Relaxed structures: P63/mmc Zr(10-10) on Pm-3m YAg(110)

8 cells of Zr(10-10) on 7 of YAg(110), with [1-21-1] along [2-21]; the film is strained by −0.3% and −2.8% in the plane and +1.4% along its normal. The learned potential PET-MAD placed the film on the substrate, for up to three pairs of terminations. DFT then relaxed up to 6 Å on each side of the interface, with the rest of the substrate held and the rest of the film rigid, and the same atoms of each slab alone.

The interface (Ag35Y35Zr80), relaxed in r2SCAN+rVV10:
150
Lattice="3.61 10.2106 0 -10.83 5.1053 0 0 0 38.4" pbc="T T F"
Y -7.219 5.102 6.842
Y -3.609 5.102 6.842
Y 0.001 5.102 6.842
Y -7.219 10.208 6.842
Y -3.609 10.208 6.842
Y 0.001 10.208 6.842
Y -7.219 15.313 6.842
Ag -1.806 2.549 7.058
Ag -9.026 7.654 7.058
Ag -5.416 7.654 7.058
Ag -1.806 7.654 7.058
Ag 1.804 7.654 7.058
Ag -5.416 12.76 7.058
Ag -1.806 12.76 7.058
Ag -9.024 5.102 9.315
Ag -5.414 5.102 9.315
Ag -1.804 5.102 9.315
Ag -9.024 10.207 9.315
Ag -5.414 10.207 9.315
Ag -1.804 10.207 9.315
Ag 1.806 10.207 9.315
Y -3.611 2.548 9.422
Y -0.001 2.548 9.422
Y -7.221 7.653 9.422
Y -3.611 7.653 9.422
Y -0.001 7.653 9.422
Y -7.221 12.758 9.422
Y -3.611 12.758 9.422
Y 0 0 11.955
Ag -5.415 2.553 11.955
Ag -1.805 2.553 11.955
Y -7.22 5.105 11.955
Y -3.61 5.105 11.955
Y 0 5.105 11.955
Ag -9.025 7.658 11.955
Ag -5.415 7.658 11.955
Ag -1.805 7.658 11.955
Ag 1.805 7.658 11.955
Y -7.22 10.211 11.955
Y -3.61 10.211 11.955
Y 0 10.211 11.955
Ag -5.415 12.763 11.955
Ag -5.379 5.086 14.332
Ag -9.061 5.212 14.421
Ag -5.405 10.199 14.352
Y -3.655 2.518 14.51
Ag -1.778 5.095 14.532
Ag 1.719 5.103 14.46
Y -3.658 7.646 14.507
Y -0.027 7.62 14.525
Y -7.199 7.657 14.484
Ag -1.835 10.097 14.492
Y -3.602 12.689 14.468
Y -7.161 12.838 14.488
Y 0.009 2.594 14.557
Ag 1.811 10.223 14.664
Y -7.139 4.801 16.713
Ag 1.901 7.996 16.825
Y -7.233 10.283 16.813
Ag -1.905 2.23 16.883
Y -3.708 5.133 16.997
Ag -8.741 7.556 17.05
Ag -2.045 7.806 17.037
Y -3.829 10.317 16.966
Y -10.608 5.236 17.198
Y -0.187 10.08 17.171
Y 0.044 5.144 17.347
Ag -5.656 7.605 17.331
Ag -4.962 2.535 17.5
Ag -5.769 12.747 17.496
Zr -3.515 12.844 19.293
Zr -2.122 3.371 19.411
Zr 2.464 7.034 19.367
Zr -7.561 5.94 19.47
Zr -2.402 6.425 19.523
Zr -8.077 9.014 19.509
Zr 1.899 10.273 19.622
Zr -2.717 9.667 19.66
Zr 0.562 1.978 20.223
Zr -4.854 4.628 20.199
Zr -5.194 7.787 20.199
Zr -5.639 10.874 20.152
Zr -0.208 8.278 20.284
Zr -0.706 11.724 20.322
Zr -6.186 14.129 20.281
Zr 0.188 5.167 20.565
Zr -1.828 1.726 22.244
Zr -7.286 4.253 22.17
Zr -7.735 7.459 22.187
Zr -2.75 8.017 22.213
Zr 2.196 8.656 22.243
Zr -8.107 10.651 22.243
Zr -3.207 11.299 22.192
Zr -2.357 4.837 22.262
Zr -9.982 5.514 23.145
Zr -5.051 6.175 23.132
Zr -5.437 9.337 23.128
Zr -0.512 9.981 23.084
Zr -5.897 12.555 23.141
Zr -4.581 2.962 23.179
Zr 0.426 3.599 23.207
Zr -0.066 6.783 23.22
Zr -2.081 3.275 25.021
Zr -7.496 5.828 25.021
Zr -2.532 6.466 25.021
Zr 2.432 7.104 25.021
Zr -7.947 9.019 25.021
Zr -2.983 9.657 25.021
Zr 1.98 10.295 25.021
Zr -3.435 12.848 25.021
Zr 0.624 2.006 26.013
Zr -4.791 4.558 26.013
Zr 0.172 5.196 26.013
Zr -5.242 7.749 26.013
Zr -0.279 8.387 26.013
Zr -5.694 10.94 26.013
Zr -0.73 11.578 26.013
Zr -6.145 14.131 26.013
Zr -1.859 1.677 27.836
Zr -7.274 4.23 27.836
Zr -2.31 4.868 27.836
Zr -7.725 7.42 27.836
Zr -2.762 8.059 27.836
Zr 2.202 8.697 27.836
Zr -8.177 10.611 27.836
Zr -3.213 11.249 27.836
Zr -4.569 2.956 28.825
Zr 0.394 3.594 28.825
Zr -9.985 5.509 28.825
Zr -5.021 6.147 28.825
Zr -0.057 6.785 28.825
Zr -5.472 9.338 28.825
Zr -0.508 9.976 28.825
Zr -5.923 12.529 28.825
Zr -2.08 3.263 30.611
Zr -7.495 5.816 30.611
Zr -2.532 6.454 30.611
Zr 2.432 7.092 30.611
Zr -7.947 9.007 30.611
Zr -2.983 9.645 30.611
Zr 1.981 10.283 30.611
Zr -3.434 12.836 30.611
Zr 0.622 1.994 31.586
Zr -4.793 4.546 31.586
Zr 0.171 5.184 31.586
Zr -5.245 7.737 31.586
Zr -0.281 8.375 31.586
Zr -5.696 10.928 31.586
Zr -0.732 11.566 31.586
Zr -6.147 14.119 31.586

The strained slab of P63/mmc Zr(10-10) alone (Zr80), relaxed in r2SCAN+rVV10:
80
Lattice="3.61 10.2106 0 -10.83 5.1053 0 0 0 25.6" pbc="T T F"
Zr -2.039 3.15 6.708
Zr -7.453 5.7 6.718
Zr -2.599 6.562 6.713
Zr -8.015 9.117 6.716
Zr -2.943 9.53 6.724
Zr 1.915 10.393 6.726
Zr -8.359 12.081 6.716
Zr -3.498 12.946 6.712
Zr 0.651 1.978 7.641
Zr -4.76 4.53 7.642
Zr 0.127 5.183 7.641
Zr -5.285 7.736 7.641
Zr -0.253 8.356 7.641
Zr -5.668 10.913 7.64
Zr -0.771 11.569 7.641
Zr -6.183 14.117 7.64
Zr -1.863 1.666 9.485
Zr -7.277 4.214 9.485
Zr -2.314 4.852 9.489
Zr -7.729 7.404 9.486
Zr -2.765 8.04 9.486
Zr 2.198 8.681 9.485
Zr -8.181 10.596 9.484
Zr -3.217 11.234 9.485
Zr -4.571 2.939 10.486
Zr 0.394 3.578 10.477
Zr -9.986 5.492 10.483
Zr -5.022 6.13 10.476
Zr -0.057 6.769 10.484
Zr -5.472 9.322 10.483
Zr -0.509 9.96 10.473
Zr -5.924 12.512 10.475
Zr -2.088 3.254 12.317
Zr -7.503 5.807 12.317
Zr -2.54 6.445 12.317
Zr 2.424 7.083 12.317
Zr -7.955 8.998 12.317
Zr -2.991 9.636 12.317
Zr 1.973 10.274 12.317
Zr -3.442 12.827 12.317
Zr 0.616 1.985 13.309
Zr -4.799 4.537 13.309
Zr 0.165 5.175 13.309
Zr -5.25 7.728 13.309
Zr -0.286 8.366 13.309
Zr -5.701 10.919 13.309
Zr -0.737 11.557 13.309
Zr -6.152 14.11 13.309
Zr -1.867 1.656 15.132
Zr -7.282 4.209 15.132
Zr -2.318 4.847 15.132
Zr -7.733 7.399 15.132
Zr -2.769 8.038 15.132
Zr 2.195 8.676 15.132
Zr -8.184 10.59 15.132
Zr -3.22 11.229 15.132
Zr -4.577 2.935 16.121
Zr 0.387 3.573 16.121
Zr -9.992 5.488 16.121
Zr -5.028 6.126 16.121
Zr -0.064 6.764 16.121
Zr -5.479 9.317 16.121
Zr -0.516 9.955 16.121
Zr -5.931 12.508 16.121
Zr -2.088 3.242 17.907
Zr -7.503 5.795 17.907
Zr -2.539 6.433 17.907
Zr 2.424 7.071 17.907
Zr -7.954 8.986 17.907
Zr -2.99 9.624 17.907
Zr 1.973 10.262 17.907
Zr -3.442 12.815 17.907
Zr 0.614 1.972 18.882
Zr -4.801 4.525 18.882
Zr 0.163 5.163 18.882
Zr -5.252 7.716 18.882
Zr -0.288 8.354 18.882
Zr -5.703 10.907 18.882
Zr -0.74 11.545 18.882
Zr -6.154 14.098 18.882
